Relaxed surfaces of GaAsO4 (I41md)

Miller indices refer to the conventional cell with roughly a = 6.3 Å, c = 5.8 Å. A slab's termination, or an adsorbate's site, needn't be the most stable one. Unless it was free, the lattice is the bulk crystal's, which may come from another functional.

A (100) slab (8 As, 8 Ga and 32 O atoms), relaxed in r2SCAN:
48
Lattice="5.801 0 0 0 6.282 0 0 0 25.7895" pbc="T T F"
O 4.327 0 6.739
O 1.653 0 6.936
Ga 0.023 0 7.91
As 3.076 0 7.88
O 3.015 1.986 8.031
O 5.72 1.98 7.95
O 3.015 4.296 8.031
O 5.72 4.302 7.95
Ga 1.441 3.141 8.278
As 4.415 3.141 8.323
O 4.253 0 9.242
O 1.42 0 9.348
O 1.314 3.141 10.141
O 4.412 3.141 10.082
As 1.459 0 11.092
Ga 4.267 0 11.205
O 0.034 1.206 11.322
O 2.762 1.212 11.262
O 0.034 5.076 11.322
O 2.762 5.07 11.262
As 0.042 3.141 11.407
Ga 2.833 3.141 11.409
O 4.423 3.141 12.48
O 1.329 3.141 12.592
O 4.229 0 13.197
O 1.523 0 13.309
As 2.943 0 14.382
Ga 5.733 0 14.38
O 2.935 1.935 14.468
O 5.662 1.929 14.528
O 2.935 4.347 14.468
O 5.662 4.353 14.528
Ga 1.367 3.141 14.584
As 4.359 3.141 14.698
O 4.214 0 15.649
O 1.511 0 15.707
O 4.321 3.141 16.442
O 1.353 3.141 16.547
As 1.514 0 17.467
Ga 4.341 0 17.511
O 0.115 1.155 17.759
O 2.819 1.161 17.839
O 0.115 5.127 17.759
O 2.819 5.121 17.839
As 0.176 3.141 17.91
Ga 2.923 3.141 17.88
O 4.554 3.141 18.854
O 1.427 3.141 19.051

A (110) slab (6 As, 6 Ga and 24 O atoms), relaxed in r2SCAN:
36
Lattice="5.3051 0 0 -2.1336 4.8572 0 0 0 26.7609" pbc="T T F"
O 1.75 4.074 6.836
O 0.174 1.35 6.903
Ga 1.468 2.454 7.81
As 2.938 4.824 7.831
O 3.279 3.186 8.468
O 1.601 0.7 8.689
O 4.17 0.66 9.23
O 0.539 3.265 9.231
As 2.56 0.009 10.03
Ga -1.049 2.501 10.034
O 2.712 1.657 10.891
O -0.995 4.229 10.873
O 0.119 1.808 11.411
O 1.59 4.087 11.442
Ga -0.002 0.078 12.271
As 1.537 2.428 12.269
O 1.564 0.866 13.105
O 3.032 3.154 13.114
O 0.38 3.154 13.647
O 4.216 0.866 13.656
Ga 2.65 0.078 14.49
As 4.189 2.428 14.492
O 2.771 1.808 15.35
O -1.062 4.087 15.319
O 0.059 1.657 15.87
O 1.658 4.229 15.888
As 5.212 0.009 16.73
Ga 1.603 2.501 16.727
O 1.517 0.66 17.53
O 3.191 3.265 17.529
O 4.254 0.7 18.072
O 0.627 3.186 18.293
As 0.285 4.824 18.93
Ga 4.121 2.454 18.951
O 2.827 1.35 19.858
O -0.903 4.074 19.925

A (310) slab (12 As, 12 Ga and 48 O atoms), relaxed in r2SCAN with the first 32 atoms held:
72
Lattice="5.801 0 0 -2.9005 9.9327 0 0 0 26.4006" pbc="T T F"
O -0.1 6.117 10.943
O 2.981 6.101 10.949
O 1.531 1.608 11.186
O 4.25 1.603 11.169
As -1.387 4.966 11.327
Ga 1.409 4.966 11.327
O -1.551 8.33 11.484
O 1.531 8.324 11.468
O -0.1 3.815 11.71
O 2.981 3.832 11.705
Ga -0.041 1.987 12.32
As 2.963 1.987 12.32
O 2.981 0.141 12.935
O 5.701 0.158 12.93
O -1.37 5.581 13.172
O 1.35 5.576 13.156
Ga -1.491 8.939 13.313
As 1.513 8.939 13.313
O 1.531 2.365 13.454
O 4.25 2.37 13.471
O 0.081 7.805 13.691
O 2.8 7.788 13.697
As 0.063 5.96 14.307
Ga 2.86 5.96 14.307
O 0.081 4.114 14.922
O 2.8 4.131 14.916
O -1.551 9.549 15.142
O 1.531 9.555 15.159
As 1.513 2.98 15.3
Ga 4.31 2.98 15.3
O -1.37 6.338 15.441
O 1.35 6.343 15.458
O 0.219 8.08 6.817
O 2.86 8.236 6.843
O 1.382 3.633 7.109
O 4.53 3.609 7.306
Ga -1.418 7.184 7.339
O 2.826 5.898 7.418
As 1.589 7.19 7.396
O 0.077 5.902 7.671
As 0.128 4.168 8.132
Ga 2.904 4.014 8.19
O 0.158 1.909 8.837
O 2.813 2.002 8.782
O -1.548 7.534 9.193
O 1.554 7.552 9.206
Ga 4.354 1.036 9.381
As 1.514 1.017 9.469
O 1.369 4.358 9.458
O 4.363 4.397 9.586
O -0.093 9.72 9.563
O 2.963 9.695 9.73
Ga -0.041 7.907 10.345
As 2.971 7.914 10.356
O 0.08 1.873 15.591
O 2.806 1.84 15.651
As 0.086 0.177 16.323
Ga 2.894 0.075 16.419
O 1.476 3.56 17.071
O 3.049 7.953 17.141
O -0.077 8.07 17.141
O 4.271 3.497 17.169
As -1.376 6.878 17.167
Ga 1.447 6.905 17.23
O 4.53 0.355 17.394
O 1.345 0.434 17.469
O 2.976 5.737 17.816
O -0.116 5.845 17.908
As 2.962 3.985 18.337
Ga -0.019 3.924 18.392
O 1.592 3.972 19.402
O 4.234 3.919 19.513
